Relaxed structures from a DFT study of CH adsorbed on Si-terminated NiSi2(111)

They can include metastable forms and reference structures, such as a clean host or a free molecule. Learned potentials proposed many of the starting structures, and made any amorphous part.

A slab (CHNi36Si72), relaxed in rev-vdW-DF2 with the first 54 atoms held:
110
Lattice="11.5344 0 0 -5.7672 9.9891 0 0 0 25" pbc="T T F"
Si 0 2.22 6
Si 3.845 2.22 6
Si 7.69 2.22 6
Si -1.922 5.55 6
Si 1.922 5.55 6
Si 5.767 5.55 6
Si -3.845 8.879 6
Si 0 8.879 6
Si 3.845 8.879 6
Ni 1.922 1.11 6.785
Ni 5.767 1.11 6.785
Ni 9.612 1.11 6.785
Ni 0 4.44 6.785
Ni 3.845 4.44 6.785
Ni 7.69 4.44 6.785
Ni -1.922 7.769 6.785
Ni 1.922 7.769 6.785
Ni 5.767 7.769 6.785
Si 0 0 7.57
Si 3.845 0 7.57
Si 7.69 0 7.57
Si -1.922 3.33 7.57
Si 1.922 3.33 7.57
Si 5.767 3.33 7.57
Si -3.845 6.659 7.57
Si 0 6.659 7.57
Si 3.845 6.659 7.57
Si 1.922 1.11 9.139
Si 5.767 1.11 9.139
Si 9.612 1.11 9.139
Si 0 4.44 9.139
Si 3.845 4.44 9.139
Si 7.69 4.44 9.139
Si -1.922 7.769 9.139
Si 1.922 7.769 9.139
Si 5.767 7.769 9.139
Ni 0 0 9.924
Ni 3.845 0 9.924
Ni 7.69 0 9.924
Ni -1.922 3.33 9.924
Ni 1.922 3.33 9.924
Ni 5.767 3.33 9.924
Ni -3.845 6.659 9.924
Ni 0 6.659 9.924
Ni 3.845 6.659 9.924
Si 0 2.22 10.709
Si 3.845 2.22 10.709
Si 7.69 2.22 10.709
Si -1.922 5.55 10.709
Si 1.922 5.55 10.709
Si 5.767 5.55 10.709
Si -3.845 8.879 10.709
Si 0 8.879 10.709
Si 3.845 8.879 10.709
Si 7.715 0.006 12.277
Si -1.881 3.319 12.273
Si 1.957 3.309 12.275
Si 5.814 3.294 12.277
Si -3.815 6.627 12.274
Si 0.033 6.647 12.277
Si 3.869 6.637 12.279
Si -5.751 9.977 12.274
Si -1.89 9.972 12.267
Ni 5.798 5.5 13.038
Ni -3.814 8.86 13.033
Ni 3.849 8.872 13.039
Ni 0.036 2.203 13.059
Ni 3.884 2.189 13.067
Ni 7.758 2.221 13.12
Ni -1.884 5.534 13.056
Ni 1.948 5.524 13.061
Ni 0.029 8.873 13.066
Si 5.777 7.736 13.766
Si 1.957 1.084 13.858
Si 5.822 1.103 13.876
Si 9.675 1.08 13.932
Si 0.025 4.412 13.873
Si 3.883 4.412 13.857
Si 7.733 4.449 13.928
Si -1.893 7.752 13.853
Si 1.952 7.753 13.857
Si 1.978 5.519 15.434
Si 5.822 5.48 15.433
Si -3.817 8.835 15.365
Si 3.864 8.87 15.434
Si 0.07 2.207 15.451
Si 3.905 2.154 15.453
Si 7.801 2.223 15.524
Si -1.847 5.525 15.452
Si 0.027 8.874 15.453
Ni 5.71 7.676 15.99
Ni 1.971 1.035 16.16
Ni 5.864 1.104 16.179
Ni 0.078 4.423 16.171
Ni 3.889 4.364 16.156
Ni -1.907 7.757 16.156
Ni 1.933 7.752 16.157
Ni 9.749 1.059 16.267
Ni 7.766 4.49 16.264
Si -1.839 3.318 16.948
Si 1.97 3.26 16.887
Si 5.837 3.327 16.916
Si 0.015 6.647 16.885
Si 3.833 6.592 16.864
Si -1.856 9.967 16.927
Si 2.007 9.963 16.918
Si -3.891 6.898 17.11
Si -5.538 9.746 17.109
C 6.376 8.067 17.916
H 5.793 7.732 18.784

A slab (CHNi36Si72), relaxed in rev-vdW-DF2 with the first 54 atoms held:
110
Lattice="11.5344 0 0 -5.7672 9.9891 0 0 0 25" pbc="T T F"
Si 0 2.22 6
Si 3.845 2.22 6
Si 7.69 2.22 6
Si -1.922 5.55 6
Si 1.922 5.55 6
Si 5.767 5.55 6
Si -3.845 8.879 6
Si 0 8.879 6
Si 3.845 8.879 6
Ni 1.922 1.11 6.785
Ni 5.767 1.11 6.785
Ni 9.612 1.11 6.785
Ni 0 4.44 6.785
Ni 3.845 4.44 6.785
Ni 7.69 4.44 6.785
Ni -1.922 7.769 6.785
Ni 1.922 7.769 6.785
Ni 5.767 7.769 6.785
Si 0 0 7.57
Si 3.845 0 7.57
Si 7.69 0 7.57
Si -1.922 3.33 7.57
Si 1.922 3.33 7.57
Si 5.767 3.33 7.57
Si -3.845 6.659 7.57
Si 0 6.659 7.57
Si 3.845 6.659 7.57
Si 1.922 1.11 9.139
Si 5.767 1.11 9.139
Si 9.612 1.11 9.139
Si 0 4.44 9.139
Si 3.845 4.44 9.139
Si 7.69 4.44 9.139
Si -1.922 7.769 9.139
Si 1.922 7.769 9.139
Si 5.767 7.769 9.139
Ni 0 0 9.924
Ni 3.845 0 9.924
Ni 7.69 0 9.924
Ni -1.922 3.33 9.924
Ni 1.922 3.33 9.924
Ni 5.767 3.33 9.924
Ni -3.845 6.659 9.924
Ni 0 6.659 9.924
Ni 3.845 6.659 9.924
Si 0 2.22 10.709
Si 3.845 2.22 10.709
Si 7.69 2.22 10.709
Si -1.922 5.55 10.709
Si 1.922 5.55 10.709
Si 5.767 5.55 10.709
Si -3.845 8.879 10.709
Si 0 8.879 10.709
Si 3.845 8.879 10.709
Si -1.883 3.309 12.266
Si 1.962 3.317 12.272
Si 5.788 3.314 12.276
Si -3.818 6.649 12.282
Si 0.045 6.648 12.271
Si 3.881 6.649 12.273
Si -5.724 9.966 12.277
Si -1.89 9.97 12.285
Si 1.967 9.971 12.269
Ni 7.729 2.204 13.039
Ni -1.883 5.526 13.038
Ni 0.044 2.201 13.052
Ni 3.868 2.199 13.077
Ni 1.967 5.538 13.063
Ni 5.795 5.536 13.07
Ni -3.807 8.86 13.102
Ni 0.056 8.867 13.057
Ni 3.888 8.865 13.061
Si 5.808 1.098 13.84
Si 9.651 1.091 13.846
Si 0.047 4.425 13.833
Si 7.726 4.42 13.828
Si -1.854 7.739 13.835
Si 1.957 1.084 13.886
Si 3.877 4.418 13.873
Si 1.986 7.758 13.869
Si 5.798 7.754 13.891
Si 0.071 2.206 15.412
Si 7.75 2.188 15.415
Si -1.857 5.518 15.401
Si 1.992 5.525 15.447
Si 0.08 8.852 15.434
Si 3.886 2.173 15.467
Si 5.807 5.524 15.452
Si -3.738 8.807 15.478
Si 3.93 8.87 15.492
Ni 5.852 1.089 16.134
Ni 9.671 1.116 16.137
Ni 0.063 4.419 16.13
Ni 7.741 4.395 16.117
Ni -1.841 7.723 16.149
Ni 2.001 1.051 16.201
Ni 3.885 4.395 16.182
Ni 1.986 7.736 16.155
Ni 5.856 7.715 16.189
Si -1.877 3.347 16.851
Si 1.929 3.272 16.949
Si 5.827 3.295 16.868
Si -3.741 6.545 16.873
Si 0.078 6.625 16.866
Si 3.917 6.642 16.92
Si -1.771 9.954 16.91
Si 2.003 9.967 16.898
C -4.769 9.356 17.07
Si -0.077 0.768 17.568
H -4.155 9.001 17.918
